Relaxed crystal structures

Mg2CdZn2Se5 (Imm2), relaxed in HSEsol:
{"group": "Imm2", "cell": {"a": 4.11, "b": 20.557, "c": 5.871}, "sites": [["Mg", "4d", 0, 0.2, 0], ["Cd", "2a", 0, 0, 0.0048], ["Zn", "4d", 0, 0.4005, 0.0016], ["Se", "2b", 0, 0.5, 0.2291], ["Se", "4d", 0, 0.1024, 0.2705], ["Se", "4d", 0, 0.3035, 0.2434]]}

Mg12Cd5Zn12GeSe30 (Cm), relaxed in HSEsol:
{"group": "Cm", "cell": {"a": 21.42, "b": 12.328, "c": 11.753, "beta": 105.96}, "sites": [["Ge", "2a", 0.9998, 0, 1.0042], ["Cd", "2a", -0.0001, 0, 0.501], ["Cd", "4b", -0.0001, 0.3321, 0.0017], ["Cd", "4b", -0.0001, 0.3329, 0.5015], ["Mg", "2a", 0.2023, 0, 0.1009], ["Mg", "2a", 0.2, 0, 0.6009], ["Mg", "2a", 0.7996, 0, 0.3996], ["Mg", "2a", 0.7977, 0, 0.9], ["Mg", "4b", 0.1997, 0.3331, 0.1002], ["Mg", "4b", 0.2003, 0.3344, 0.601], ["Mg", "4b", 0.7994, 0.3344, 0.4008], ["Mg", "4b", 0.8002, 0.3331, 0.9002], ["Zn", "2a", 0.4016, 0, 0.2011], ["Zn", "2a", 0.4003, 0, 0.701], ["Zn", "2a", 0.5996, 0, 0.3001], ["Zn", "2a", 0.5982, 0, 0.8002], ["Zn", "4b", 0.3991, 0.3328, 0.202], ["Zn", "4b", 0.3998, 0.3332, 0.6989], ["Zn", "4b", 0.6004, 0.333, 0.3023], ["Zn", "4b", 0.6004, 0.3329, 0.7992], ["Se", "2a", 0.5006, 0, 0.3646], ["Se", "2a", 0.4993, 0, 0.8649], ["Se", "4b", 0.4998, 0.3335, 0.3633], ["Se", "4b", 0.5001, 0.3336, 0.8614], ["Se", "2a", 0.1074, 0, 0.1926], ["Se", "2a", 0.1021, 0, 0.6856], ["Se", "2a", 0.8924, 0, 0.0863], ["Se", "2a", 0.8976, 0, 0.5829], ["Se", "4b", 0.1021, 0.3329, 0.1862], ["Se", "4b", 0.1022, 0.3341, 0.6857], ["Se", "4b", 0.8978, 0.333, 0.0841], ["Se", "4b", 0.8976, 0.3338, 0.5835], ["Se", "2a", 0.3052, 0, 0.2744], ["Se", "2a", 0.3036, 0, 0.7739], ["Se", "2a", 0.6965, 0, 0.4697], ["Se", "2a", 0.6946, 0, 0.9698], ["Se", "4b", 0.3026, 0.3321, 0.2748], ["Se", "4b", 0.3039, 0.3338, 0.7741], ["Se", "4b", 0.6967, 0.3326, 0.4725], ["Se", "4b", 0.6967, 0.3333, 0.9697]]}

Mg14Cd6Zn14SnSe35 (Cm), relaxed in HSEsol:
{"group": "Cm", "cell": {"a": 13.578, "b": 20.657, "c": 12.514, "beta": 95.88}, "sites": [["Sn", "2a", 0.9742, 0, 0.0039], ["Cd", "2a", 0.2798, 0, 0.1449], ["Cd", "2a", 0.5706, 0, 0.2856], ["Cd", "2a", 0.8543, 0, 0.4291], ["Cd", "2a", 0.1404, 0, 0.5729], ["Cd", "2a", 0.4256, 0, 0.7161], ["Cd", "2a", 0.7148, 0, 0.8548], ["Mg", "4b", 0.0004, 0.2049, -0.0006], ["Mg", "4b", 0.2844, 0.1991, 0.1423], ["Mg", "4b", 0.5689, 0.2004, 0.2867], ["Mg", "4b", 0.8552, 0.2023, 0.4267], ["Mg", "4b", 0.1441, 0.2019, 0.5761], ["Mg", "4b", 0.4273, 0.1987, 0.7162], ["Mg", "4b", 0.7152, 0.1987, 0.8581], ["Zn", "4b", 0.0007, 0.4023, 0.0008], ["Zn", "4b", 0.2866, 0.3983, 0.1457], ["Zn", "4b", 0.5736, 0.3979, 0.2948], ["Zn", "4b", 0.8575, 0.4011, 0.4303], ["Zn", "4b", 0.1413, 0.4008, 0.5714], ["Zn", "4b", 0.4276, 0.3976, 0.7056], ["Zn", "4b", 0.7107, 0.401, 0.8594], ["Se", "2a", 0.4642, 0, 0.0984], ["Se", "2a", 0.7546, 0, 0.238], ["Se", "2a", 0.0384, 0, 0.3839], ["Se", "2a", 0.3239, 0, 0.5269], ["Se", "2a", 0.6084, 0, 0.6682], ["Se", "2a", 0.8919, 0, 0.7888], ["Se", "2a", 0.1703, 0, 0.9577], ["Se", "4b", 0.9645, 0.1144, 0.1276], ["Se", "4b", 0.2481, 0.1024, 0.2605], ["Se", "4b", 0.5334, 0.1018, 0.4008], ["Se", "4b", 0.8165, 0.104, 0.5381], ["Se", "4b", 0.1058, 0.1026, 0.6869], ["Se", "4b", 0.3884, 0.1011, 0.8323], ["Se", "4b", 0.6786, 0.1009, 0.9735], ["Se", "4b", 0.9652, 0.3067, 0.1047], ["Se", "4b", 0.2485, 0.3016, 0.2468], ["Se", "4b", 0.5376, 0.3015, 0.3971], ["Se", "4b", 0.8234, 0.3045, 0.5344], ["Se", "4b", 0.1082, 0.3053, 0.6786], ["Se", "4b", 0.3953, 0.3037, 0.8177], ["Se", "4b", 0.6803, 0.3027, 0.9606]]}

Mg13Cd7Zn14SnSe35 (P1), relaxed in HSEsol:
{"group": "P1", "cell": {"a": 13.668, "b": 12.375, "c": 12.485, "alpha": 93.16, "beta": 96.16, "gamma": 56.59}, "sites": [["Sn", "1a", 0.7898, 0.4154, 0.0029], ["Mg", "1a", 0.0893, 0.4001, 0.145], ["Mg", "1a", 0.3727, 0.4006, 0.2873], ["Mg", "1a", 0.6573, 0.4002, 0.4284], ["Mg", "1a", 0.9424, 0.3995, 0.5724], ["Mg", "1a", 0.2272, 0.4003, 0.713], ["Mg", "1a", 0.5118, 0.4, 0.8542], ["Mg", "1a", 0.2007, 0.6014, -0.0001], ["Mg", "1a", 0.4766, 0.6068, 0.1481], ["Mg", "1a", 0.7702, 0.6067, 0.2958], ["Mg", "1a", 0.0572, 0.5997, 0.4286], ["Mg", "1a", 0.3427, 0.6005, 0.5711], ["Mg", "1a", 0.6269, 0.6029, 0.7103], ["Mg", "1a", 0.9161, 0.6018, 0.8565], ["Cd", "1a", 1.0028, -0.0049, 0.0001], ["Cd", "1a", 0.2839, 0.0019, 0.1449], ["Cd", "1a", 0.5684, 0.0006, 0.2883], ["Cd", "1a", 0.8546, -0.0019, 0.4285], ["Cd", "1a", 0.1431, -0.0009, 0.574], ["Cd", "1a", 0.4306, -0.0017, 0.7164], ["Cd", "1a", 0.7142, 0.0005, 0.8611], ["Zn", "1a", 0.5935, 0.8117, 0.0032], ["Zn", "1a", 0.8844, 0.7998, 0.1429], ["Zn", "1a", 0.1665, 0.8034, 0.2882], ["Zn", "1a", 0.4542, 0.8039, 0.4293], ["Zn", "1a", 0.7432, 0.803, 0.5762], ["Zn", "1a", 0.0299, 0.8005, 0.7144], ["Zn", "1a", 0.3161, 0.7995, 0.8584], ["Zn", "1a", 0.3987, 0.205, 0.0002], ["Zn", "1a", 0.6852, 0.1973, 0.145], ["Zn", "1a", 0.9733, 0.1977, 0.2898], ["Zn", "1a", 0.2569, 0.1997, 0.43], ["Zn", "1a", 0.5425, 0.1992, 0.5718], ["Zn", "1a", 0.8313, 0.1927, 0.7088], ["Zn", "1a", 0.1212, 0.1936, 0.8549], ["Se", "1a", 0.4621, 0.0098, 0.0985], ["Se", "1a", 0.7518, -0.0026, 0.2399], ["Se", "1a", 0.037, 0, 0.3866], ["Se", "1a", 0.3244, 0.001, 0.528], ["Se", "1a", 0.6116, 0.0012, 0.6718], ["Se", "1a", 0.8972, -0.0019, 0.8116], ["Se", "1a", 0.1839, -0.002, 0.9547], ["Se", "1a", 0.8646, 0.1927, 0.1202], ["Se", "1a", 0.1444, 0.2054, 0.2594], ["Se", "1a", 0.4297, 0.2053, 0.4018], ["Se", "1a", 0.7158, 0.2023, 0.5402], ["Se", "1a", 0.0033, 0.203, 0.6872], ["Se", "1a", 0.2918, 0.2033, 0.8284], ["Se", "1a", 0.5747, 0.2058, 0.9729], ["Se", "1a", 0.0638, 0.7934, 0.1163], ["Se", "1a", 0.3422, 0.8018, 0.2614], ["Se", "1a", 0.6333, 0.8008, 0.4083], ["Se", "1a", 0.9226, 0.794, 0.5448], ["Se", "1a", 0.2091, 0.7943, 0.688], ["Se", "1a", 0.4951, 0.7938, 0.8314], ["Se", "1a", 0.7774, 0.7944, 0.9728], ["Se", "1a", 0.6375, 0.6431, 0.1268], ["Se", "1a", 0.9474, 0.6061, 0.2473], ["Se", "1a", 0.2329, 0.607, 0.3902], ["Se", "1a", 0.5178, 0.6082, 0.5301], ["Se", "1a", 0.8059, 0.6065, 0.6767], ["Se", "1a", 0.0926, 0.6071, 0.8182], ["Se", "1a", 0.3789, 0.6055, 0.9619], ["Se", "1a", 0.2704, 0.396, 0.1055], ["Se", "1a", 0.5557, 0.3929, 0.2467], ["Se", "1a", 0.8405, 0.393, 0.3905], ["Se", "1a", 0.1247, 0.393, 0.5323], ["Se", "1a", 0.4097, 0.3929, 0.6735], ["Se", "1a", 0.6919, 0.3897, 0.8013], ["Se", "1a", 0.9982, 0.3892, 0.9581]]}

Mg14Cd7Zn14GeSe34 (Cm), relaxed in HSEsol:
{"group": "Cm", "cell": {"a": 13.472, "b": 20.635, "c": 12.539, "beta": 97.38}, "sites": [["Ge", "2a", 0.4776, 0, 0.0719], ["Cd", "2a", 1.018, 0, 0.007], ["Cd", "2a", 0.3125, 0, 0.1761], ["Cd", "2a", 0.5322, 0, 0.2872], ["Cd", "2a", 0.8383, 0, 0.4173], ["Cd", "2a", 0.1372, 0, 0.5711], ["Cd", "2a", 0.4279, 0, 0.7162], ["Cd", "2a", 0.7186, 0, 0.8607], ["Mg", "4b", -0.001, 0.1962, 0.0011], ["Mg", "4b", 0.286, 0.2005, 0.1446], ["Mg", "4b", 0.5702, 0.2008, 0.2862], ["Mg", "4b", 0.8555, 0.1987, 0.4287], ["Mg", "4b", 0.1415, 0.1986, 0.5739], ["Mg", "4b", 0.4301, 0.2027, 0.7127], ["Mg", "4b", 0.7165, 0.2036, 0.8558], ["Zn", "4b", 0.0017, 0.3951, -0.0025], ["Zn", "4b", 0.2801, 0.4018, 0.1402], ["Zn", "4b", 0.5676, 0.4014, 0.2881], ["Zn", "4b", 0.854, 0.3982, 0.4343], ["Zn", "4b", 0.1429, 0.4006, 0.5741], ["Zn", "4b", 0.4294, 0.4025, 0.7147], ["Zn", "4b", 0.72, 0.4017, 0.8616], ["Se", "2a", 0.722, 0, 0.2272], ["Se", "2a", 0.0278, 0, 0.3821], ["Se", "2a", 0.3217, 0, 0.5256], ["Se", "2a", 0.6122, 0, 0.6704], ["Se", "2a", 0.9049, 0, 0.8186], ["Se", "2a", 0.2099, 0, 0.9726], ["Se", "4b", 0.9595, 0.0989, 0.1158], ["Se", "4b", 0.2453, 0.104, 0.2618], ["Se", "4b", 0.5301, 0.1047, 0.4041], ["Se", "4b", 0.8184, 0.1005, 0.5421], ["Se", "4b", 0.107, 0.1007, 0.6902], ["Se", "4b", 0.3925, 0.1048, 0.8235], ["Se", "4b", 0.6789, 0.1051, 0.9655], ["Se", "4b", 0.9657, 0.2994, 0.1023], ["Se", "4b", 0.2504, 0.3049, 0.2454], ["Se", "4b", 0.5361, 0.3042, 0.3904], ["Se", "4b", 0.8207, 0.301, 0.5329], ["Se", "4b", 0.1097, 0.3027, 0.674], ["Se", "4b", 0.3961, 0.3051, 0.8162], ["Se", "4b", 0.6799, 0.3054, 0.9618]]}

Mg14Cd6Zn14TeSe35 (Cm), relaxed in HSEsol:
{"group": "Cm", "cell": {"a": 13.71, "b": 20.552, "c": 12.494, "beta": 96.63}, "sites": [["Te", "2a", 0.9412, 0, 0.0186], ["Cd", "2a", 0.2801, 0, 0.1325], ["Cd", "2a", 0.5688, 0, 0.2878], ["Cd", "2a", 0.8564, 0, 0.4312], ["Cd", "2a", 0.1424, 0, 0.5741], ["Cd", "2a", 0.4284, 0, 0.7157], ["Cd", "2a", 0.7122, 0, 0.8616], ["Mg", "4b", 0.0038, 0.2015, -0.0019], ["Mg", "4b", 0.2847, 0.1994, 0.1422], ["Mg", "4b", 0.5676, 0.2006, 0.2873], ["Mg", "4b", 0.8563, 0.2001, 0.4289], ["Mg", "4b", 0.1458, 0.2006, 0.5722], ["Mg", "4b", 0.4315, 0.2008, 0.7131], ["Mg", "4b", 0.7161, 0.2007, 0.858], ["Zn", "4b", -0.0009, 0.4008, 0.0004], ["Zn", "4b", 0.2761, 0.3982, 0.1482], ["Zn", "4b", 0.5775, 0.4, 0.2932], ["Zn", "4b", 0.8573, 0.4012, 0.4287], ["Zn", "4b", 0.1432, 0.4009, 0.5728], ["Zn", "4b", 0.4333, 0.3983, 0.7114], ["Zn", "4b", 0.72, 0.4037, 0.8577], ["Se", "2a", 0.4668, 0, 0.098], ["Se", "2a", 0.7512, 0, 0.2427], ["Se", "2a", 0.0383, 0, 0.3841], ["Se", "2a", 0.3238, 0, 0.5266], ["Se", "2a", 0.6101, 0, 0.6699], ["Se", "2a", 0.8909, 0, 0.7989], ["Se", "2a", 0.1787, 0, 0.9472], ["Se", "4b", 0.9544, 0.1121, 0.1298], ["Se", "4b", 0.2485, 0.1009, 0.257], ["Se", "4b", 0.5326, 0.1022, 0.4023], ["Se", "4b", 0.8186, 0.1025, 0.5439], ["Se", "4b", 0.1074, 0.1032, 0.6863], ["Se", "4b", 0.3939, 0.1035, 0.8276], ["Se", "4b", 0.6748, 0.1034, 0.9734], ["Se", "4b", 0.9642, 0.3034, 0.104], ["Se", "4b", 0.2458, 0.3006, 0.2502], ["Se", "4b", 0.5359, 0.3036, 0.393], ["Se", "4b", 0.824, 0.3039, 0.5324], ["Se", "4b", 0.1105, 0.3036, 0.6762], ["Se", "4b", 0.3952, 0.304, 0.8186], ["Se", "4b", 0.6815, 0.3049, 0.9595]]}

Mg13Cd7Zn14GeSe35 (P1), relaxed in HSEsol:
{"group": "P1", "cell": {"a": 13.651, "b": 12.363, "c": 12.458, "alpha": 93.3, "beta": 96.16, "gamma": 56.54}, "sites": [["Ge", "1a", 0.7964, 0.4053, 0.0026], ["Mg", "1a", 0.0869, 0.4001, 0.1439], ["Mg", "1a", 0.372, 0.4003, 0.2866], ["Mg", "1a", 0.6573, 0.4002, 0.4288], ["Mg", "1a", 0.9427, 0.3998, 0.5718], ["Mg", "1a", 0.2282, 0.4003, 0.7138], ["Mg", "1a", 0.5138, 0.4001, 0.8566], ["Mg", "1a", 0.2004, 0.6004, 0.0001], ["Mg", "1a", 0.4812, 0.6035, 0.1457], ["Mg", "1a", 0.7704, 0.6036, 0.2905], ["Mg", "1a", 0.0572, 0.5999, 0.4286], ["Mg", "1a", 0.3431, 0.6, 0.5717], ["Mg", "1a", 0.6279, 0.6018, 0.7129], ["Mg", "1a", 0.9147, 0.6013, 0.8569], ["Cd", "1a", 1.0015, -0.0034, 0.0009], ["Cd", "1a", 0.2844, 0.0009, 0.145], ["Cd", "1a", 0.5694, 0.0004, 0.2883], ["Cd", "1a", 0.8554, -0.0008, 0.4298], ["Cd", "1a", 0.1428, -0.0009, 0.5737], ["Cd", "1a", 0.4289, -0.0004, 0.7163], ["Cd", "1a", 0.7137, 0.0004, 0.86], ["Zn", "1a", 0.596, 0.8073, 0.002], ["Zn", "1a", 0.8847, 0.8004, 0.1434], ["Zn", "1a", 0.1688, 0.8019, 0.2875], ["Zn", "1a", 0.4553, 0.8024, 0.4296], ["Zn", "1a", 0.7426, 0.8021, 0.574], ["Zn", "1a", 0.0288, 0.8006, 0.7147], ["Zn", "1a", 0.3149, 0.8002, 0.8582], ["Zn", "1a", 0.3993, 0.2022, 0.0007], ["Zn", "1a", 0.6853, 0.1979, 0.1446], ["Zn", "1a", 0.9729, 0.198, 0.2885], ["Zn", "1a", 0.2572, 0.1994, 0.4297], ["Zn", "1a", 0.5429, 0.1991, 0.5722], ["Zn", "1a", 0.8307, 0.1956, 0.7121], ["Zn", "1a", 0.1181, 0.1958, 0.8561], ["Se", "1a", 0.4644, 0.0053, 0.0985], ["Se", "1a", 0.7525, -0.0015, 0.2407], ["Se", "1a", 0.038, -0.0003, 0.3853], ["Se", "1a", 0.3243, 0.0007, 0.5273], ["Se", "1a", 0.6108, 0.0006, 0.6705], ["Se", "1a", 0.8966, -0.001, 0.8119], ["Se", "1a", 0.1828, -0.001, 0.955], ["Se", "1a", 0.8624, 0.1973, 0.1183], ["Se", "1a", 0.1446, 0.2051, 0.259], ["Se", "1a", 0.4301, 0.2052, 0.4018], ["Se", "1a", 0.7161, 0.2038, 0.5427], ["Se", "1a", 0.0029, 0.2039, 0.6869], ["Se", "1a", 0.2896, 0.2044, 0.8293], ["Se", "1a", 0.574, 0.2053, 0.9731], ["Se", "1a", 0.0641, 0.7939, 0.1163], ["Se", "1a", 0.346, 0.7985, 0.2602], ["Se", "1a", 0.6341, 0.798, 0.4048], ["Se", "1a", 0.9218, 0.7946, 0.5445], ["Se", "1a", 0.2079, 0.7946, 0.6877], ["Se", "1a", 0.4935, 0.795, 0.8307], ["Se", "1a", 0.7777, 0.7952, 0.9729], ["Se", "1a", 0.6504, 0.6241, 0.114], ["Se", "1a", 0.9474, 0.6066, 0.2473], ["Se", "1a", 0.2333, 0.6069, 0.3904], ["Se", "1a", 0.5187, 0.6075, 0.532], ["Se", "1a", 0.8054, 0.6068, 0.676], ["Se", "1a", 0.0914, 0.607, 0.8184], ["Se", "1a", 0.3773, 0.6064, 0.9618], ["Se", "1a", 0.2692, 0.3945, 0.105], ["Se", "1a", 0.5552, 0.3929, 0.2471], ["Se", "1a", 0.8404, 0.393, 0.39], ["Se", "1a", 0.1255, 0.3931, 0.5327], ["Se", "1a", 0.4115, 0.3928, 0.6753], ["Se", "1a", 0.6964, 0.3912, 0.8115], ["Se", "1a", 0.9896, 0.3908, 0.9593]]}

Mg11Cd6Zn12GeSe30 (P1), relaxed in HSEsol:
{"group": "P1", "cell": {"a": 8.244, "b": 10.909, "c": 17.597, "alpha": 105.31, "beta": 90.21, "gamma": 100.9}, "sites": [["Ge", "1a", 0.1119, 0.4071, 0.0706], ["Mg", "1a", 0.604, 0.3996, 0.0661], ["Mg", "1a", 0.0992, 0.4013, 0.3996], ["Mg", "1a", 0.599, 0.4011, 0.4], ["Mg", "1a", 0.1013, 0.4, 0.7333], ["Mg", "1a", 0.6014, 0.4001, 0.7332], ["Mg", "1a", 0.4013, 0.6065, 0.2698], ["Mg", "1a", 0.8929, 0.6043, 0.2705], ["Mg", "1a", 0.3996, 0.5994, 0.5997], ["Mg", "1a", 0.9003, 0.6003, 0.5998], ["Mg", "1a", 0.403, 0.6017, 0.9325], ["Mg", "1a", 0.9019, 0.5991, 0.9335], ["Cd", "1a", -0.0011, -0.0046, -0.0007], ["Cd", "1a", 0.4994, -0.0011, 0.0016], ["Cd", "1a", -0.0004, 0.0013, 0.3355], ["Cd", "1a", 0.4994, 0.0017, 0.3359], ["Cd", "1a", 0.0015, 0.0002, 0.668], ["Cd", "1a", 0.5004, -0.0013, 0.6671], ["Zn", "1a", 0.1999, 0.8084, 0.1367], ["Zn", "1a", 0.6985, 0.801, 0.1343], ["Zn", "1a", 0.1995, 0.802, 0.4677], ["Zn", "1a", 0.7004, 0.8041, 0.47], ["Zn", "1a", 0.2006, 0.7998, 0.8], ["Zn", "1a", 0.7008, 0.8001, 0.7997], ["Zn", "1a", 0.2993, 0.203, 0.2009], ["Zn", "1a", 0.795, 0.1979, 0.2008], ["Zn", "1a", 0.2997, 0.1997, 0.5337], ["Zn", "1a", 0.8004, 0.2007, 0.5339], ["Zn", "1a", 0.3031, 0.1941, 0.8633], ["Zn", "1a", 0.8014, 0.1948, 0.865], ["Se", "1a", 0.2505, 0.0066, 0.2448], ["Se", "1a", 0.7478, -0.001, 0.2433], ["Se", "1a", 0.25, 0.0005, 0.5762], ["Se", "1a", 0.7513, 0.0024, 0.5773], ["Se", "1a", 0.25, -0.002, 0.9088], ["Se", "1a", 0.7481, -0.0023, 0.909], ["Se", "1a", 0.0454, 0.1978, 0.1233], ["Se", "1a", 0.5486, 0.2043, 0.1234], ["Se", "1a", 0.0509, 0.2063, 0.4576], ["Se", "1a", 0.5511, 0.2064, 0.458], ["Se", "1a", 0.053, 0.2039, 0.7902], ["Se", "1a", 0.5545, 0.2026, 0.7888], ["Se", "1a", 0.4456, 0.7945, 0.0565], ["Se", "1a", 0.9471, 0.7933, 0.0563], ["Se", "1a", 0.4503, 0.7992, 0.3921], ["Se", "1a", 0.9462, 0.7988, 0.3919], ["Se", "1a", 0.4484, 0.7941, 0.722], ["Se", "1a", 0.9492, 0.7951, 0.7221], ["Se", "1a", 0.1506, 0.6276, 0.1949], ["Se", "1a", 0.6476, 0.6059, 0.1818], ["Se", "1a", 0.1511, 0.6071, 0.5154], ["Se", "1a", 0.6512, 0.6073, 0.5158], ["Se", "1a", 0.1523, 0.6063, 0.8489], ["Se", "1a", 0.6542, 0.6069, 0.8487], ["Se", "1a", 0.3474, 0.3962, 0.3131], ["Se", "1a", 0.846, 0.3925, 0.3127], ["Se", "1a", 0.3487, 0.3927, 0.6468], ["Se", "1a", 0.8493, 0.3936, 0.6468], ["Se", "1a", 0.3599, 0.3893, 0.9733], ["Se", "1a", 0.852, 0.3886, 0.9785]]}

Mg13Cd7Zn14SnSe35 (P1), relaxed in HSEsol:
{"group": "P1", "cell": {"a": 10.121, "b": 10.906, "c": 17.071, "alpha": 92.55, "beta": 100.76, "gamma": 107.87}, "sites": [["Sn", "1a", 0.1509, 0.4203, 0.0311], ["Mg", "1a", 0.854, 0.4005, 0.1735], ["Mg", "1a", 0.5716, 0.4019, 0.3156], ["Mg", "1a", 0.2866, 0.4002, 0.4581], ["Mg", "1a", 0.0002, 0.3995, 0.5995], ["Mg", "1a", 0.7143, 0.3983, 0.7421], ["Mg", "1a", 0.4284, 0.3979, 0.8828], ["Mg", "1a", 0.852, 0.6002, 0.971], ["Mg", "1a", 0.5859, 0.6095, 0.1177], ["Mg", "1a", 0.2928, 0.6075, 0.2659], ["Mg", "1a", 0.0009, 0.6011, 0.4], ["Mg", "1a", 0.7141, 0.5997, 0.5429], ["Mg", "1a", 0.4272, 0.5987, 0.6855], ["Mg", "1a", 0.1406, 0.6004, 0.8263], ["Cd", "1a", -0.0029, 0.995, 0.0002], ["Cd", "1a", 0.7174, 0.0014, 0.1451], ["Cd", "1a", 0.436, 0.0029, 0.2881], ["Cd", "1a", 0.1473, 0.0009, 0.4301], ["Cd", "1a", 0.8572, -0.0025, 0.571], ["Cd", "1a", 0.5705, -0.0016, 0.7164], ["Cd", "1a", 0.281, -0.0043, 0.8576], ["Zn", "1a", 0.2925, 0.8113, 0.0604], ["Zn", "1a", 0.009, 0.8038, 0.2019], ["Zn", "1a", 0.7186, 0.8031, 0.3443], ["Zn", "1a", 0.4316, 0.8037, 0.4896], ["Zn", "1a", 0.1419, 0.8007, 0.6283], ["Zn", "1a", 0.8538, 0.7977, 0.7713], ["Zn", "1a", 0.5682, 0.7991, 0.9148], ["Zn", "1a", 0.7033, 0.1915, 0.9409], ["Zn", "1a", 0.4303, 0.2045, 0.0862], ["Zn", "1a", 0.1436, 0.1995, 0.2307], ["Zn", "1a", 0.8594, 0.2006, 0.3725], ["Zn", "1a", 0.5731, 0.1996, 0.5152], ["Zn", "1a", 0.2851, 0.1971, 0.6569], ["Zn", "1a", 0.993, 0.1912, 0.795], ["Se", "1a", 0.4599, 0.0094, 0.1381], ["Se", "1a", 0.175, 0.0017, 0.2807], ["Se", "1a", 0.8867, 0.0012, 0.4224], ["Se", "1a", 0.5991, 0.0013, 0.5675], ["Se", "1a", 0.3094, -0.0023, 0.7083], ["Se", "1a", 0.0207, -0.0044, 0.8501], ["Se", "1a", 0.7371, -0.0036, 0.9939], ["Se", "1a", 0.185, 0.197, 0.0923], ["Se", "1a", 0.904, 0.2057, 0.2351], ["Se", "1a", 0.6202, 0.2071, 0.3786], ["Se", "1a", 0.3328, 0.2042, 0.5204], ["Se", "1a", 0.0438, 0.201, 0.6597], ["Se", "1a", 0.7569, 0.2018, 0.8058], ["Se", "1a", 0.4654, 0.2005, 0.9472], ["Se", "1a", 0.0434, 0.7919, 0.0625], ["Se", "1a", 0.7686, 0.8018, 0.2082], ["Se", "1a", 0.4778, 0.8018, 0.3539], ["Se", "1a", 0.1857, 0.7952, 0.4912], ["Se", "1a", 0.8978, 0.7936, 0.6339], ["Se", "1a", 0.6104, 0.7927, 0.7771], ["Se", "1a", 0.3243, 0.7923, 0.9207], ["Se", "1a", 0.3582, 0.6454, 0.1323], ["Se", "1a", 0.0374, 0.6063, 0.2558], ["Se", "1a", 0.7507, 0.6078, 0.3989], ["Se", "1a", 0.464, 0.6067, 0.5419], ["Se", "1a", 0.177, 0.6067, 0.6829], ["Se", "1a", 0.8901, 0.6045, 0.8273], ["Se", "1a", 0.6011, 0.6046, 0.9698], ["Se", "1a", 0.8638, 0.3869, 0.0249], ["Se", "1a", 0.5997, 0.3966, 0.1702], ["Se", "1a", 0.316, 0.3932, 0.3128], ["Se", "1a", 0.0315, 0.3938, 0.4547], ["Se", "1a", 0.7454, 0.3926, 0.5974], ["Se", "1a", 0.459, 0.3907, 0.7383], ["Se", "1a", 0.1694, 0.3865, 0.8705]]}

Mg11Cd6Zn12SnSe30 (P1), relaxed in HSEsol:
{"group": "P1", "cell": {"a": 8.23, "b": 10.938, "c": 17.646, "alpha": 105.38, "beta": 90.81, "gamma": 100.87}, "sites": [["Sn", "1a", 0.1559, 0.4063, 0.0798], ["Mg", "1a", 0.6187, 0.3989, 0.0648], ["Mg", "1a", 0.0959, 0.4007, 0.3995], ["Mg", "1a", 0.5946, 0.4009, 0.4], ["Mg", "1a", 0.1058, 0.401, 0.7335], ["Mg", "1a", 0.6065, 0.4002, 0.7337], ["Mg", "1a", 0.3933, 0.6071, 0.2697], ["Mg", "1a", 0.8807, 0.6039, 0.272], ["Mg", "1a", 0.4, 0.599, 0.6002], ["Mg", "1a", 0.9008, 0.6003, 0.5999], ["Mg", "1a", 0.4134, 0.6076, 0.9292], ["Mg", "1a", 0.9089, 0.5967, 0.9343], ["Cd", "1a", -0.0013, -0.0083, -0.0019], ["Cd", "1a", 0.5004, -0.0003, 0.0018], ["Cd", "1a", -0.0015, 0, 0.3358], ["Cd", "1a", 0.4973, -0.0003, 0.3382], ["Cd", "1a", 0.0054, 0.0022, 0.6676], ["Cd", "1a", 0.5065, -0.0019, 0.6667], ["Zn", "1a", 0.1963, 0.8111, 0.1364], ["Zn", "1a", 0.6944, 0.7998, 0.1344], ["Zn", "1a", 0.1977, 0.8014, 0.4688], ["Zn", "1a", 0.6995, 0.8034, 0.4708], ["Zn", "1a", 0.2028, 0.8018, 0.7998], ["Zn", "1a", 0.7059, 0.8023, 0.7986], ["Zn", "1a", 0.2915, 0.2008, 0.2017], ["Zn", "1a", 0.7824, 0.1937, 0.2027], ["Zn", "1a", 0.3005, 0.1998, 0.5341], ["Zn", "1a", 0.8016, 0.2016, 0.5338], ["Zn", "1a", 0.3147, 0.1936, 0.8601], ["Zn", "1a", 0.8145, 0.1978, 0.8679], ["Se", "1a", 0.2494, 0.0063, 0.2461], ["Se", "1a", 0.7418, -0.0045, 0.2448], ["Se", "1a", 0.2528, 0.0011, 0.5764], ["Se", "1a", 0.7538, 0.0031, 0.5765], ["Se", "1a", 0.2506, 0.0004, 0.9085], ["Se", "1a", 0.7481, -0.0012, 0.9089], ["Se", "1a", 0.0302, 0.1849, 0.1263], ["Se", "1a", 0.5406, 0.2054, 0.1233], ["Se", "1a", 0.0506, 0.2061, 0.4573], ["Se", "1a", 0.55, 0.207, 0.4582], ["Se", "1a", 0.0603, 0.2052, 0.7901], ["Se", "1a", 0.5679, 0.2019, 0.7879], ["Se", "1a", 0.4415, 0.7951, 0.0561], ["Se", "1a", 0.942, 0.7914, 0.0559], ["Se", "1a", 0.447, 0.7974, 0.3931], ["Se", "1a", 0.943, 0.7986, 0.3928], ["Se", "1a", 0.4497, 0.7947, 0.7218], ["Se", "1a", 0.9517, 0.7974, 0.7209], ["Se", "1a", 0.1388, 0.6362, 0.1988], ["Se", "1a", 0.6371, 0.6039, 0.1805], ["Se", "1a", 0.1499, 0.6064, 0.5155], ["Se", "1a", 0.6496, 0.6068, 0.516], ["Se", "1a", 0.1558, 0.6085, 0.8483], ["Se", "1a", 0.6649, 0.61, 0.8472], ["Se", "1a", 0.3417, 0.3966, 0.3123], ["Se", "1a", 0.8399, 0.3915, 0.3128], ["Se", "1a", 0.3517, 0.3927, 0.6472], ["Se", "1a", 0.8521, 0.3941, 0.6467], ["Se", "1a", 0.395, 0.394, 0.9625], ["Se", "1a", 0.8793, 0.3907, 0.9846]]}
